Relaxed crystal structures

Sc2Rh5BeB2 (P4/mbm), relaxed in r2SCAN:
{"group": "P4/mbm", "cell": {"a": 9.162, "c": 2.979}, "sites": [["Sc", "4g", 0.1753, 0.6753, 0], ["Rh", "2c", 0, 0.5, 0.5], ["Rh", "8j", 0.0691, 0.2099, 0.5], ["Be", "2a", 0, 0, 0], ["B", "4g", 0.372, 0.872, 0]]}

Sc2MnRh5B2 (P4/mbm), relaxed in r2SCAN:
{"group": "P4/mbm", "cell": {"a": 9.33, "c": 3.046}, "sites": [["Sc", "4g", 0.1757, 0.6757, 0], ["Rh", "2c", 0, 0.5, 0.5], ["Rh", "8j", 0.0707, 0.2188, 0.5], ["Mn", "2a", 0, 0, 0], ["B", "4g", 0.3752, 0.8752, 0]]}

Sc2MnIr5B2 (P4/mbm), relaxed in r2SCAN:
{"group": "P4/mbm", "cell": {"a": 9.389, "c": 3.042}, "sites": [["Sc", "4g", 0.1764, 0.6764, 0], ["Ir", "2c", 0, 0.5, 0.5], ["Ir", "8j", 0.0703, 0.2179, 0.5], ["Mn", "2a", 0, 0, 0], ["B", "4g", 0.3754, 0.8754, 0]]}

Sc2Ti2MnRh5 (R-3m), relaxed in r2SCAN:
{"group": "R-3m", "cell": {"a": 4.441, "c": 26.969}, "sites": [["Mn", "3a", 0, 0, 0], ["Ti", "6c", 0, 0, 0.2004], ["Sc", "6c", 0, 0, 0.3971], ["Rh", "6c", 0, 0, 0.1052], ["Rh", "6c", 0, 0, 0.2966], ["Rh", "3b", 0, 0, 0.5]]}

Sc2Hf2ZrPt5 (Cmcm), relaxed in r2SCAN:
{"group": "Cmcm", "cell": {"a": 17.062, "b": 10.214, "c": 4.3}, "sites": [["Zr", "4c", 0, 0.1452, 0.25], ["Hf", "8g", 0.1995, 0.1435, 0.25], ["Sc", "8g", 0.3984, 0.1386, 0.25], ["Pt", "4c", 0, 0.4104, 0.25], ["Pt", "8g", 0.2041, 0.4077, 0.25], ["Pt", "8g", 0.3992, 0.4083, 0.25]]}

USc2Hf2Pt5 (Cmcm), relaxed in r2SCAN:
{"group": "Cmcm", "cell": {"a": 17.45, "b": 10.262, "c": 4.338}, "sites": [["U", "4c", 0, 0.1436, 0.25], ["Hf", "8g", 0.2048, 0.144, 0.25], ["Sc", "8g", 0.3973, 0.1347, 0.25], ["Pt", "4c", 0, 0.413, 0.25], ["Pt", "8g", 0.2024, 0.4078, 0.25], ["Pt", "8g", 0.3891, 0.4057, 0.25]]}

Lu2USc2Pt5 (Cmcm), relaxed in r2SCAN:
{"group": "Cmcm", "cell": {"a": 17.969, "b": 10.259, "c": 4.39}, "sites": [["U", "4c", 0, 0.145, 0.25], ["Lu", "8g", 0.2038, 0.1389, 0.25], ["Sc", "8g", 0.4007, 0.134, 0.25], ["Pt", "4c", 0, 0.414, 0.25], ["Pt", "8g", 0.1935, 0.4115, 0.25], ["Pt", "8g", 0.3985, 0.4051, 0.25]]}

Sc2Ti2MnPt5 (Cmcm), relaxed in r2SCAN:
{"group": "Cmcm", "cell": {"a": 15.624, "b": 9.965, "c": 4.326}, "sites": [["Mn", "4c", 0, 0.1569, 0.25], ["Ti", "8g", 0.1901, 0.1456, 0.25], ["Sc", "8g", 0.3915, 0.1387, 0.25], ["Pt", "4c", 0, 0.4124, 0.25], ["Pt", "8g", 0.2204, 0.4052, 0.25], ["Pt", "8g", 0.4097, 0.4096, 0.25]]}

Lu2NpSc2Pt5 (Cmcm), relaxed in r2SCAN:
{"group": "Cmcm", "cell": {"a": 17.904, "b": 10.255, "c": 4.426}, "sites": [["Np", "4c", 0, 0.1433, 0.25], ["Lu", "8g", 0.2048, 0.1386, 0.25], ["Sc", "8g", 0.4014, 0.135, 0.25], ["Pt", "4c", 0, 0.4168, 0.25], ["Pt", "8g", 0.1923, 0.412, 0.25], ["Pt", "8g", 0.3943, 0.4049, 0.25]]}

Pa2Sc2ZrPt5 (Cmcm), no spin, relaxed in r2SCAN:
{"group": "Cmcm", "cell": {"a": 17.918, "b": 10.465, "c": 4.321}, "sites": [["Zr", "4c", 0, 0.1516, 0.25], ["Pa", "8g", 0.1966, 0.1377, 0.25], ["Sc", "8g", 0.405, 0.1351, 0.25], ["Pt", "4c", 0, 0.4106, 0.25], ["Pt", "8g", 0.1951, 0.4035, 0.25], ["Pt", "8g", 0.4084, 0.407, 0.25]]}

LuPa2Sc2Pt5 (Cmcm), relaxed in r2SCAN:
{"group": "Cmcm", "cell": {"a": 17.976, "b": 10.529, "c": 4.352}, "sites": [["Lu", "4c", 0, 0.1479, 0.25], ["Pa", "8g", 0.1986, 0.1388, 0.25], ["Sc", "8g", 0.4042, 0.1327, 0.25], ["Pt", "4c", 0, 0.414, 0.25], ["Pt", "8g", 0.1951, 0.4043, 0.25], ["Pt", "8g", 0.4008, 0.4042, 0.25]]}

LuPa2Sc2Pt5 (P21/m), relaxed in r2SCAN:
{"group": "P2_1/m", "cell": {"a": 7.693, "b": 4.278, "c": 12.733, "beta": 100.56}, "sites": [["Sc", "2e", 0.8809, 0.25, 0.0776], ["Pa", "2e", 0.2933, 0.25, 0.2795], ["Sc", "2e", 0.6775, 0.25, 0.4852], ["Pa", "2e", 0.0974, 0.25, 0.6814], ["Lu", "2e", 0.4868, 0.25, 0.8922], ["Pt", "2e", 0.6727, 0.25, 0.2421], ["Pt", "2e", 0.0868, 0.25, 0.4454], ["Pt", "2e", 0.4704, 0.25, 0.6424], ["Pt", "2e", 0.8944, 0.25, 0.8432], ["Pt", "2e", 0.2592, 0.25, 0.0482]]}

LuPa2Sc2Pt5 (P21/m), relaxed in r2SCAN:
{"group": "P2_1/m", "cell": {"a": 17.048, "b": 4.414, "c": 5.461, "beta": 93.8}, "sites": [["Sc", "2e", 0.0708, 0.25, 0.1678], ["Pa", "2e", 0.1242, 0.75, 0.6906], ["Sc", "2e", 0.2672, 0.25, 0.423], ["Pa", "2e", 0.3262, 0.75, 0.9346], ["Lu", "2e", 0.4739, 0.25, 0.2569], ["Pt", "2e", 0.0152, 0.25, 0.6679], ["Pt", "2e", 0.1799, 0.75, 0.2204], ["Pt", "2e", 0.217, 0.25, 0.897], ["Pt", "2e", 0.3699, 0.75, 0.4291], ["Pt", "2e", 0.4143, 0.25, 0.7573]]}
